Relaxed point defects in Ti3AlC2 (P63/mmc)

Each is one defect in a periodic cell, named by the atoms that it adds and removes. Nearby atoms may have rearranged, and its site needn't be the most stable one. Unless it was free, the lattice is the bulk crystal's, which may come from another functional.

One C vacancy (Al18C35Ti54), relaxed in PBEsol:
107
Lattice="-9.1512 0 0 4.5756 -7.9252 0 0 0 18.5027" pbc="T T T"
Ti -3.05 -5.283 -0.001
Ti 0 -5.284 -0.001
Ti 3.05 -5.283 -0.001
Ti -4.576 -2.642 -0.002
Ti -1.526 -2.642 -0.001
Ti 1.526 -2.642 -0.001
Ti -6.101 0 -0.002
Ti -3.05 0 -0.002
Ti 0 0 -0.001
C -3.05 -7.045 1.279
C 0 -7.044 1.278
C 3.05 -7.045 1.279
C -4.576 -4.403 1.279
C -1.525 -4.403 1.279
C 1.525 -4.403 1.279
C -6.101 -1.761 1.278
C -3.05 -1.761 1.278
C 0 -1.761 1.279
Ti -4.576 -6.164 2.345
Ti -1.525 -6.164 2.345
Ti 1.525 -6.164 2.345
Ti -6.101 -3.522 2.345
Ti -3.051 -3.522 2.345
Ti 0 -3.522 2.345
Ti -7.626 -0.88 2.345
Ti -4.576 -0.881 2.343
Ti -1.525 -0.88 2.345
Al -4.576 -7.923 4.626
Al -6.099 -5.285 4.626
Al -3.052 -5.285 4.626
Al 0 -5.288 4.626
Al -7.622 -2.639 4.626
Al -4.576 -2.64 4.624
Al -1.529 -2.639 4.626
Al -6.099 -0.001 4.624
Al -3.052 -0.001 4.624
Ti -4.576 -6.164 6.91
Ti -1.519 -6.175 6.898
Ti 1.519 -6.175 6.898
Ti -6.094 -3.512 6.898
Ti -3.057 -3.512 6.898
Ti 0 -3.522 6.905
Ti -7.614 -0.88 6.898
Ti -4.576 -0.881 6.909
Ti -1.537 -0.88 6.898
C -3.059 -7.04 7.984
C 0 -7.044 7.976
C 3.059 -7.04 7.984
C -4.576 -4.412 7.984
C -1.527 -4.404 7.973
C 1.527 -4.404 7.973
C -6.102 -1.762 7.976
C -3.05 -1.762 7.976
C 0 -1.759 7.973
Ti -2.996 -5.252 9.213
Ti 2.996 -5.252 9.213
Ti 0 -0.063 9.213
Ti -1.534 -7.92 9.257
Ti 1.534 -7.92 9.257
Ti 0 -5.282 9.253
Ti -4.576 -2.652 9.257
Ti -1.524 -2.642 9.253
Ti 1.524 -2.642 9.253
C -1.544 -6.162 10.532
C 1.544 -6.162 10.532
C -6.093 -3.539 10.532
C -3.058 -3.539 10.532
C 0 -3.522 10.539
C -7.637 -0.865 10.532
C -4.576 -0.881 10.535
C -1.514 -0.865 10.532
Ti -3.028 -7.058 11.637
Ti 3.028 -7.058 11.637
Ti 0 -7.04 11.595
Ti -4.576 -4.376 11.637
Ti -1.529 -4.405 11.603
Ti 1.529 -4.405 11.603
Ti -6.105 -1.764 11.595
Ti -3.046 -1.764 11.595
Ti 0 -1.757 11.603
Al -4.576 -7.918 13.878
Al -1.534 -7.92 13.876
Al 1.534 -7.92 13.876
Al -6.095 -5.287 13.878
Al -3.056 -5.287 13.878
Al 0 -5.286 13.874
Al -4.576 -2.652 13.876
Al -7.623 -2.64 13.874
Al -1.528 -2.64 13.874
Ti -3.051 -7.044 16.155
Ti 0 -7.045 16.155
Ti 3.051 -7.044 16.155
Ti -4.576 -4.404 16.155
Ti -1.526 -4.403 16.156
Ti 1.526 -4.403 16.156
Ti -6.1 -1.761 16.155
Ti -3.051 -1.761 16.155
Ti 0 -1.76 16.156
C -4.576 -6.164 17.223
C -1.525 -6.164 17.222
C 1.525 -6.164 17.222
C -6.101 -3.522 17.222
C -3.051 -3.522 17.222
C 0 -3.522 17.221
C -7.626 -0.88 17.222
C -4.576 -0.881 17.221
C -1.525 -0.88 17.222
